Relaxed point defects in Sr2HfO4 (P42/ncm)

Each is one defect in a periodic cell, named by the atoms that it adds and removes. Nearby atoms may have rearranged, and its site needn't be the most stable one. Unless it was free, the lattice is the bulk crystal's, which may come from another functional.

Cu in place of one Hf atom (CuHf15O64Sr32, atomic moments summing to 1 μB), loosely relaxed in r2SCAN:
112
Lattice="11.6418 0 0 0 11.6418 0 0 0 12.5753" pbc="T T T"
Hf 5.823 2.909 -0.001
Hf 2.911 5.821 -0.001
O 10.179 7.284 0.003
Hf -0.001 8.732 0.004
O 7.286 10.177 0.002
Hf 8.733 11.639 0.004
O 4.372 4.37 0.307
O 10.195 4.366 0.301
O 4.368 10.193 0.302
O 10.2 10.198 0.319
Sr 0.089 0.086 1.86
Sr 5.905 0.082 1.878
Sr 2.828 2.826 1.866
Sr 8.661 2.823 1.868
Sr 0.084 5.904 1.878
Sr 5.9 5.898 1.875
Sr 8.649 8.647 1.859
Sr 2.824 8.659 1.868
O 2.635 0.247 2.039
O 0.248 2.632 2.039
O 6.064 2.661 2.049
O 2.663 6.062 2.05
O 8.489 6.051 2.047
O 6.053 8.488 2.047
O 8.523 0.244 2.059
O 0.246 8.521 2.06
O 9.014 3.119 4.244
O 11.429 5.518 4.244
O 3.122 9.013 4.244
O 9.009 9.006 4.198
O 5.52 11.428 4.244
O 3.106 3.104 4.275
O 5.539 5.538 4.251
Sr 5.718 2.956 4.435
Sr 2.958 5.716 4.435
Sr 8.844 5.703 4.419
Sr 5.706 8.842 4.42
O 11.529 11.525 4.355
Sr 11.612 2.894 4.452
Sr 11.587 8.896 4.471
Sr 2.895 11.609 4.452
Sr 8.898 11.584 4.472
O 7.278 7.274 5.931
O 7.297 1.439 5.962
O 1.442 7.294 5.962
O 1.446 1.442 6.076
O 10.166 7.254 6.224
Hf 8.734 8.733 6.223
O 7.254 10.163 6.223
O 10.24 1.401 6.283
O 4.388 1.475 6.346
Hf 2.908 2.906 6.347
Hf 8.756 2.884 6.285
O 7.293 4.345 6.284
O 1.476 4.384 6.345
Hf 0 5.819 6.285
Hf 5.821 5.819 6.285
O 4.349 7.293 6.285
Hf 2.886 8.754 6.285
O 1.403 10.236 6.286
Cu 0.001 11.639 6.284
Hf 5.821 11.64 6.285
O 10.197 10.195 6.493
O 10.2 4.345 6.609
O 4.365 4.364 6.639
O 4.345 10.2 6.609
Sr 8.747 0.028 8.117
Sr 2.743 0.054 8.098
Sr 0.056 2.741 8.097
Sr 8.684 5.923 8.135
Sr 0.031 8.744 8.118
Sr 5.925 8.683 8.134
O 0.113 0.112 8.214
Sr 5.938 2.796 8.15
Sr 2.798 5.935 8.151
O 6.122 0.21 8.327
O 8.521 2.625 8.326
O 0.212 6.119 8.327
O 6.102 6.101 8.319
O 2.628 8.519 8.326
O 8.537 8.535 8.296
O 2.634 2.632 8.372
O 11.396 3.117 10.51
O 5.589 3.151 10.523
O 3.153 5.587 10.524
O 8.979 5.576 10.521
O 5.578 8.976 10.521
O 11.394 9.005 10.531
O 3.119 11.393 10.51
O 9.007 11.391 10.53
Sr 2.993 2.992 10.711
Sr 8.818 2.978 10.702
Sr 5.742 5.74 10.695
Sr 11.558 5.734 10.693
Sr 2.98 8.815 10.702
Sr 8.814 8.811 10.704
Sr 5.737 11.555 10.693
Sr 11.553 11.551 10.71
O 1.442 1.44 12.251
O 7.274 1.445 12.269
O 1.447 7.272 12.269
O 7.27 7.269 12.264
Hf 2.908 -0.001 12.566
O 4.356 1.461 12.567
O 10.187 1.452 12.572
Hf 0.001 2.907 12.566
O 1.462 4.354 12.567
O 7.28 4.36 12.572
Hf 8.731 5.817 12.572
O 4.361 7.279 12.573
Hf 5.819 8.729 12.572
O 1.455 10.185 12.573
